Relaxed surfaces of MoCr2O6 (P42/mnm)

Miller indices refer to the conventional cell with roughly a = 4.6 Å, c = 8.8 Å. A slab's termination, or an adsorbate's site, needn't be the most stable one. Unless it was free, the lattice is the bulk crystal's, which may come from another functional.

A (110) slab with O2H added as an adsorbate (Cr12HMo6O38, net moment 1 μB), relaxed in r2SCAN+U with the first 18 atoms held:
57
Lattice="6.48 0 0 0 8.8518 0 0 0 23.6508" pbc="T T F"
O 6.465 5.856 6.033
O 6.473 0.118 6.112
O 6.475 2.983 6.082
Mo 6.47 4.447 7.107
O 1.983 7.416 7.132
O 4.482 7.413 7.148
Cr 6.471 1.428 7.241
O 1.988 1.46 7.211
O 4.469 1.458 7.192
O 1.98 4.44 7.185
O 4.482 4.437 7.19
Cr 6.471 7.391 7.271
Cr 3.23 2.979 7.371
Cr 3.232 5.908 7.403
Mo 3.23 8.85 7.534
O 6.466 2.944 8.576
O 6.471 5.813 8.572
O 6.471 8.838 8.629
O 3.244 2.902 9.257
O 3.24 5.92 9.283
O 3.242 8.846 9.318
Cr 0.001 2.963 10.505
O 1.305 4.427 10.512
Mo 3.238 4.39 10.52
O 5.17 4.422 10.537
Cr 0 5.859 10.546
O 1.262 7.397 10.524
O 5.215 7.403 10.55
Mo 0 8.85 10.506
O 1.275 1.392 10.566
O 5.202 1.39 10.586
Cr 3.238 1.486 10.612
Cr 3.235 7.346 10.599
O 3.223 5.876 11.834
O 3.215 2.951 11.851
O 3.218 8.825 11.882
O 0.016 5.861 12.423
O 0.041 3.004 12.536
O 0.035 8.77 12.465
O 4.581 1.364 13.568
O 1.945 1.356 13.723
Cr 3.274 2.844 13.726
Cr 3.257 5.788 13.689
Cr 0.005 7.291 13.702
Cr 6.473 1.29 13.793
Mo 3.241 8.803 13.761
O 4.513 4.338 13.9
O 2.013 7.368 13.911
O 4.492 7.362 13.867
Mo 0.03 4.212 14.013
O 1.998 4.328 13.957
O 6.459 0.01 14.923
O 6.472 5.761 14.908
O 6.416 2.834 15.121
O 3.437 0.547 15.651
O 3.488 1.972 15.798
H 4.415 2.093 16.081
